Relaxed structures: P63/mmc La(0001) on P41212 SiO2(001)

12 cells of La(0001) on 6 of SiO2(001), with [11-20] along [120]; the film is strained by +3.9% and −3.0% in the plane and −0.5% along its normal. The learned potential PET-MAD placed the film on the substrate, for up to three pairs of terminations. DFT then relaxed up to 6 Å on each side of the interface, with the rest of the substrate held and the rest of the film rigid, and the same atoms of each slab alone.

The interface (La48O132Si66), relaxed in r2SCAN+rVV10:
246
Lattice="4.9536 9.9073 0 -9.9073 9.9073 0 0 0 43.2" pbc="T T F"
O -0.788 1.311 7.48
O -5.742 6.264 7.48
O -0.788 6.264 7.48
O -5.742 11.218 7.48
O -0.788 11.218 7.48
O -5.742 16.172 7.48
Si -4.478 5.897 8.225
Si 0.475 5.897 8.225
Si -9.432 10.851 8.225
Si -4.478 10.851 8.225
Si 0.476 10.851 8.225
Si -4.478 15.805 8.225
O -3.851 4.433 8.392
O 1.103 4.433 8.392
O -8.805 9.386 8.392
O -3.851 9.386 8.392
O 1.103 9.387 8.392
O -3.851 14.34 8.392
O -3.611 6.87 9.161
O 1.343 6.87 9.161
O -8.564 11.824 9.161
O -3.611 11.824 9.161
O 1.343 11.824 9.161
O -3.611 16.777 9.161
Si -3.424 3.457 9.611
Si 1.529 3.457 9.611
Si -8.378 8.41 9.611
Si -3.424 8.41 9.611
Si 1.529 8.41 9.611
Si -3.424 13.364 9.611
O -1.89 3.668 10.048
O -6.844 8.622 10.048
O -1.89 8.622 10.048
O 3.064 8.622 10.048
O -6.844 13.576 10.048
O -1.89 13.576 10.048
O 0.587 3.775 10.89
O -4.367 8.728 10.89
O 0.587 8.728 10.89
O -4.367 13.682 10.89
O 0.586 13.682 10.89
O -4.367 18.636 10.89
Si -0.953 3.99 11.323
Si -5.907 8.944 11.323
Si -0.954 8.944 11.323
Si 4 8.944 11.323
Si -5.907 13.897 11.323
Si -0.953 13.897 11.323
O -1.163 5.529 11.761
O -6.117 10.483 11.761
O -1.163 10.483 11.761
O 3.791 10.483 11.761
O -6.117 15.437 11.761
O -1.163 15.437 11.761
O -1.302 3.046 12.581
O -6.256 7.999 12.581
O -1.303 7.999 12.581
O 3.651 7.999 12.581
O -6.256 12.953 12.581
O -1.302 12.953 12.581
Si -1.513 1.512 13.031
Si -6.466 6.466 13.031
Si -1.513 6.466 13.031
Si -6.466 11.42 13.031
Si -1.512 11.42 13.031
Si -6.466 16.373 13.031
O -3.046 6.256 13.481
O 1.908 6.256 13.481
O -7.999 11.21 13.481
O -3.046 11.21 13.481
O 1.908 11.21 13.481
O -3.046 16.163 13.481
O -0.569 1.174 14.295
O -5.523 6.128 14.295
O -0.569 6.128 14.295
O -5.523 11.082 14.295
O -0.569 11.082 14.295
O -5.523 16.035 14.295
Si -3.989 5.918 14.745
Si 0.964 5.918 14.745
Si -8.943 10.872 14.745
Si -3.989 10.872 14.745
Si 0.964 10.872 14.745
Si -3.989 15.825 14.745
O -3.779 4.385 15.195
O 1.174 4.385 15.195
O -8.733 9.338 15.195
O -3.779 9.338 15.195
O 1.174 9.338 15.195
O -3.779 14.292 15.195
O -3.651 6.862 16.009
O 1.303 6.862 16.009
O -8.605 11.815 16.009
O -3.651 11.815 16.009
O 1.303 11.815 16.009
O -3.651 16.769 16.009
Si -3.441 3.441 16.459
Si 1.513 3.441 16.459
Si -8.395 8.395 16.459
Si -3.441 8.395 16.459
Si 1.512 8.395 16.459
Si -3.441 13.348 16.459
O -1.908 3.651 16.908
O -6.862 8.605 16.908
O -1.908 8.605 16.908
O 3.046 8.605 16.908
O -6.862 13.559 16.908
O -1.908 13.559 16.908
O 0.569 3.779 17.722
O -4.385 8.733 17.722
O 0.569 8.733 17.722
O -4.385 13.687 17.722
O 0.569 13.687 17.722
O -4.385 18.64 17.722
Si -0.964 3.989 18.172
Si -5.918 8.943 18.172
Si -0.964 8.943 18.172
Si 3.989 8.943 18.172
Si -5.918 13.897 18.172
Si -0.964 13.897 18.172
O -1.174 5.523 18.622
O -6.128 10.476 18.622
O -1.174 10.476 18.622
O 3.779 10.476 18.622
O -6.128 15.43 18.622
O -1.174 15.43 18.622
O -1.302 3.046 19.436
O -6.256 7.999 19.436
O -1.303 7.999 19.436
O 3.651 7.999 19.436
O -6.256 12.953 19.436
O -1.302 12.953 19.436
Si -1.513 1.512 19.886
Si -6.466 6.466 19.886
Si -1.513 6.466 19.886
Si -6.466 11.42 19.886
Si -1.512 11.42 19.886
Si -6.466 16.373 19.886
O 1.891 6.178 20.252
O -3.051 6.354 20.34
O -3.042 11.14 20.334
O -8.018 11.216 20.27
O -3.056 16.209 20.333
O 1.931 11.176 20.414
O -0.559 1.15 21.139
O -0.564 6.103 21.145
O -5.534 11.013 21.137
O -5.515 6.17 21.165
O -0.561 11.157 21.167
O -5.557 16.04 21.16
Si 0.974 5.806 21.522
Si -8.935 10.739 21.498
Si -3.971 5.996 21.618
Si -3.996 10.799 21.597
Si -4.018 15.773 21.551
Si 0.948 10.915 21.675
O -8.734 9.168 21.805
O -3.81 14.206 21.831
O 1.106 4.245 21.948
O -3.687 4.438 21.952
O -3.752 9.302 22.14
O 0.999 9.368 22.17
O 1.463 6.738 22.755
O -8.528 11.599 22.823
O -3.681 11.772 22.834
O -3.596 6.882 22.93
O 1.341 11.899 22.925
O -3.741 16.649 22.896
Si 1.623 3.281 23.136
Si -3.373 13.323 23.113
Si -3.481 18.232 23.16
Si -3.352 3.587 23.274
Si 1.449 8.286 23.277
O -6.733 13.47 23.433
O -1.802 13.559 23.373
Si -3.476 8.418 23.473
O -6.909 8.55 23.6
O -1.817 3.794 23.729
O 2.943 8.673 23.733
O -2.047 8.784 24.156
O -4.46 18.795 24.336
O -4.298 13.746 24.385
O 0.775 3.459 24.523
O 0.571 13.927 24.473
O 0.471 8.162 24.56
O -4.586 8.686 24.647
Si -0.974 13.238 24.792
Si -5.906 13.295 24.903
Si -0.869 3.716 25.125
Si -6.211 8.358 25.107
Si 3.921 8.536 25.086
Si -0.93 8.588 25.416
O -0.539 5.272 25.571
O -6.173 14.766 25.664
O 3.81 10.062 25.829
La -8.889 11.021 25.819
O -1.766 14.301 25.847
La 1.745 5.982 25.941
O -6.704 9.734 25.959
O -0.433 10.058 26.074
La 1.776 11.37 26.23
La -3.914 15.364 26.294
La -5.052 5.597 27.048
La -3.743 8.828 27.126
La -1.813 11.888 27.211
La -5.675 11.637 27.516
La -1.609 5.881 27.554
La -7.274 8.311 27.913
La 3.674 8.618 28.04
La 0.17 8.792 28.194
La -0.861 3.242 29.876
La 0.454 13.256 29.911
La -7.223 13.538 29.901
La -3.351 13.491 30.028
La -8.765 10.217 30.084
La 0.9 6.572 30.183
La -3.062 6.786 30.233
La -5.271 16.397 30.207
La -5.134 10.083 30.321
La 2.343 10.257 30.275
La -1.542 10.118 30.422
La -1.791 16.446 30.387
La 0.9 2.279 33.2
La -4.879 5.582 33.2
La -1.164 5.582 33.2
La 2.552 5.582 33.2
La -6.943 8.884 33.2
La -3.228 8.884 33.2
La 0.488 8.884 33.2
La 4.203 8.884 33.2
La -5.292 12.187 33.2
La -1.576 12.187 33.2
La 2.139 12.187 33.2
La -3.64 15.489 33.2
La -0.874 1.167 35.96
La -2.938 4.469 35.96
La 0.777 4.469 35.96
La -5.002 7.772 35.96
La -1.287 7.772 35.96
La 2.428 7.771 35.96
La -7.066 11.074 35.96
La -3.351 11.074 35.96
La 0.364 11.074 35.96
La -5.415 14.376 35.96
La -1.7 14.376 35.96
La -3.764 17.679 35.96

The strained slab of P63/mmc La(0001) alone (La48), relaxed in r2SCAN+rVV10:
48
Lattice="4.9536 9.9073 0 -9.9073 9.9073 0 0 0 22.4" pbc="T T F"
La 0.58 2.273 6.913
La -1.446 5.549 6.928
La -5.178 5.579 6.902
La 2.258 5.601 6.915
La -7.246 8.876 6.926
La -3.524 8.912 6.911
La 0.174 8.868 6.929
La 3.914 8.882 6.906
La -5.56 12.15 6.925
La -1.875 12.177 6.918
La 1.865 12.17 6.92
La -3.934 15.462 6.928
La -3.264 6.676 9.729
La -7.388 13.267 9.721
La 0.035 13.264 9.734
La -5.747 16.581 9.748
La -1.217 3.347 9.773
La 0.441 6.638 9.771
La -9.061 9.975 9.75
La -5.347 9.95 9.766
La -1.627 9.976 9.758
La 2.093 9.956 9.754
La -3.685 13.252 9.77
La -2.035 16.554 9.764
La 0.446 2.102 12.796
La -5.333 5.404 12.796
La -1.618 5.404 12.796
La 2.098 5.404 12.796
La -7.397 8.707 12.796
La -3.682 8.707 12.796
La 0.034 8.707 12.796
La 3.749 8.707 12.796
La -5.746 12.009 12.796
La -2.03 12.009 12.796
La 1.685 12.009 12.796
La -4.094 15.312 12.796
La -3.392 4.292 15.556
La 0.323 4.292 15.556
La -5.456 7.594 15.556
La -1.741 7.594 15.556
La 1.974 7.594 15.556
La -7.52 10.897 15.556
La -3.805 10.897 15.556
La -0.09 10.897 15.556
La 3.626 10.897 15.556
La -5.869 14.199 15.556
La -2.154 14.199 15.556
La -4.218 17.501 15.556

The interface (La48O132Si66), relaxed in r2SCAN+rVV10:
246
Lattice="4.9536 9.9073 0 -9.9073 9.9073 0 0 0 43.2" pbc="T T F"
O -1.911 6.255 7.312
O 3.043 6.255 7.312
O -6.864 11.208 7.312
O -1.911 11.208 7.312
O 3.043 11.208 7.312
O -1.911 16.162 7.312
Si -3.047 5.896 8.238
Si 1.906 5.896 8.238
Si -8.001 10.85 8.238
Si -3.047 10.85 8.238
Si 1.907 10.85 8.238
Si -3.047 15.803 8.238
O -3.693 4.457 8.537
O 1.261 4.457 8.537
O -8.646 9.41 8.537
O -3.693 9.41 8.537
O 1.261 9.41 8.537
O -3.693 14.364 8.537
O -3.732 6.889 9.309
O 1.221 6.889 9.309
O -8.686 11.843 9.309
O -3.732 11.843 9.309
O 1.221 11.843 9.309
O -3.732 16.797 9.309
Si -3.45 3.454 9.784
Si 1.504 3.454 9.784
Si -8.403 8.407 9.784
Si -3.45 8.407 9.784
Si 1.504 8.407 9.784
Si -3.45 13.361 9.784
O -1.915 3.633 10.257
O -6.868 8.587 10.257
O -1.915 8.587 10.257
O 3.039 8.587 10.257
O -6.868 13.54 10.257
O -1.915 13.54 10.257
O 0.56 3.786 11.045
O -4.394 8.74 11.045
O 0.56 8.74 11.045
O -4.394 13.693 11.045
O 0.56 13.693 11.045
O -4.394 18.647 11.045
Si -0.968 3.989 11.512
Si -5.921 8.943 11.512
Si -0.968 8.943 11.512
Si 3.986 8.943 11.512
Si -5.921 13.896 11.512
Si -0.968 13.896 11.512
O -1.185 5.525 11.955
O -6.139 10.479 11.955
O -1.185 10.479 11.955
O 3.769 10.479 11.955
O -6.139 15.432 11.955
O -1.185 15.432 11.955
O -1.302 3.046 12.777
O -6.256 7.999 12.777
O -1.303 7.999 12.777
O 3.651 7.999 12.777
O -6.256 12.953 12.777
O -1.302 12.953 12.777
Si -1.513 1.512 13.226
Si -6.466 6.466 13.226
Si -1.513 6.466 13.226
Si -6.466 11.42 13.226
Si -1.512 11.42 13.226
Si -6.466 16.373 13.226
O -3.046 6.256 13.676
O 1.908 6.256 13.676
O -7.999 11.21 13.676
O -3.046 11.21 13.676
O 1.908 11.21 13.676
O -3.046 16.163 13.676
O -0.569 1.174 14.49
O -5.523 6.128 14.49
O -0.569 6.128 14.49
O -5.523 11.082 14.49
O -0.569 11.082 14.49
O -5.523 16.035 14.49
Si -3.989 5.918 14.94
Si 0.964 5.918 14.94
Si -8.943 10.872 14.94
Si -3.989 10.872 14.94
Si 0.964 10.872 14.94
Si -3.989 15.825 14.94
O -3.779 4.385 15.39
O 1.174 4.385 15.39
O -8.733 9.338 15.39
O -3.779 9.338 15.39
O 1.174 9.338 15.39
O -3.779 14.292 15.39
O -3.651 6.862 16.204
O 1.303 6.862 16.204
O -8.605 11.815 16.204
O -3.651 11.815 16.204
O 1.303 11.815 16.204
O -3.651 16.769 16.204
Si -3.441 3.441 16.654
Si 1.513 3.441 16.654
Si -8.395 8.395 16.654
Si -3.441 8.395 16.654
Si 1.512 8.395 16.654
Si -3.441 13.348 16.654
O -1.908 3.651 17.104
O -6.862 8.605 17.104
O -1.908 8.605 17.104
O 3.046 8.605 17.104
O -6.862 13.559 17.104
O -1.908 13.559 17.104
O 0.569 3.779 17.918
O -4.385 8.733 17.918
O 0.569 8.733 17.918
O -4.385 13.687 17.918
O 0.569 13.687 17.918
O -4.385 18.64 17.918
Si -0.964 3.989 18.368
Si -5.918 8.943 18.368
Si -0.964 8.943 18.368
Si 3.989 8.943 18.368
Si -5.918 13.897 18.368
Si -0.964 13.897 18.368
O -1.174 5.523 18.818
O -6.128 10.476 18.818
O -1.174 10.476 18.818
O 3.779 10.476 18.818
O -6.128 15.43 18.818
O -1.174 15.43 18.818
O -1.302 3.046 19.632
O -6.256 7.999 19.632
O -1.303 7.999 19.632
O 3.651 7.999 19.632
O -6.256 12.953 19.632
O -1.302 12.953 19.632
Si -1.513 1.512 20.082
Si -6.466 6.466 20.082
Si -1.513 6.466 20.082
Si -6.466 11.42 20.082
Si -1.512 11.42 20.082
Si -6.466 16.373 20.082
O -3.071 11.144 20.371
O -3.042 6.158 20.489
O 1.905 6.261 20.534
O 1.882 11.238 20.471
O -3.049 16.186 20.509
O -7.959 11.131 20.684
O -0.587 1.104 21.329
O -5.49 6.134 21.348
O -5.499 11.184 21.345
O -0.568 6.156 21.359
O -0.602 11.113 21.364
O -5.525 16.096 21.362
Si -3.972 10.833 21.662
Si 0.948 10.849 21.723
Si -3.955 5.854 21.784
Si 0.968 5.924 21.798
Si -3.987 15.833 21.774
Si -8.996 10.832 21.911
O -3.96 9.255 22.02
O 1.099 9.274 22.054
O -3.858 14.247 22.072
O -3.79 4.342 22.33
O 1.185 4.401 22.263
O -8.838 9.346 22.537
O -3.389 11.729 22.868
O -3.418 6.83 22.982
O 1.353 11.707 23.025
O -3.542 16.72 23.05
O 1.321 6.854 23.093
O -8.845 11.864 23.147
Si -3.491 8.434 23.317
Si -3.302 13.302 23.254
Si 1.439 8.467 23.403
Si 1.548 13.228 23.537
Si 1.438 3.467 23.558
O -1.791 13.726 23.597
Si -3.628 18.19 23.742
O -2.084 9.034 23.785
O 2.887 8.852 23.946
O -1.904 3.576 24.042
O -6.923 13.338 24.008
O -4.578 8.405 24.517
O -4.284 13.415 24.54
O -7.235 8.677 24.557
O 0.336 8.652 24.573
O 0.532 4.006 24.833
O 0.522 13.434 24.802
Si -5.783 14.161 24.936
O -4.774 18.116 24.912
Si -1.012 14.23 24.982
Si -1.165 9.229 25.174
Si -1.088 3.523 25.529
Si 3.57 8.717 25.473
Si -5.839 9.008 25.481
La 0.46 6.404 25.918
O -1.568 7.783 25.983
La -3.595 6.423 26.083
O 2.753 7.383 26.144
O -1.515 5.036 26.171
O -1.717 13.255 26.165
O -5.887 13.268 26.394
O -5.892 7.703 26.572
La -3.786 12.132 26.729
La 0.206 11.928 26.97
La -7.969 12.402 27.039
La -8.553 8.816 27.17
La -1.199 1.237 27.509
La -5.864 15.601 27.493
La -1.829 15.514 27.602
La 2.171 8.741 28.238
La -1.645 8.987 28.161
La -5.268 9.145 28.477
La -1.68 4.27 28.738
La 1.708 4.476 30.139
La -0.157 14.06 30.338
La -3.696 7.319 30.367
La -9.31 10.808 30.415
La -2.247 11.155 30.389
La -4.102 14.104 30.427
La -0.131 7.369 30.512
La 1.462 10.827 30.476
La -6.026 11.328 30.466
La -7.452 7.527 30.612
La -6.05 17.533 30.56
La -1.379 2.116 33.404
La -3.443 5.418 33.404
La 0.272 5.418 33.404
La -5.507 8.721 33.404
La -1.792 8.721 33.404
La 1.923 8.721 33.404
La -7.571 12.023 33.404
La -3.856 12.023 33.404
La -0.141 12.023 33.404
La -5.92 15.326 33.404
La -2.205 15.326 33.404
La -4.269 18.628 33.404
La 0.396 3.228 36.165
La -5.384 6.531 36.165
La -1.669 6.531 36.165
La 2.047 6.531 36.165
La -7.448 9.833 36.165
La -3.733 9.833 36.165
La -0.017 9.833 36.165
La 3.698 9.833 36.165
La -5.797 13.136 36.165
La -2.081 13.136 36.165
La 1.634 13.136 36.165
La -4.145 16.438 36.165
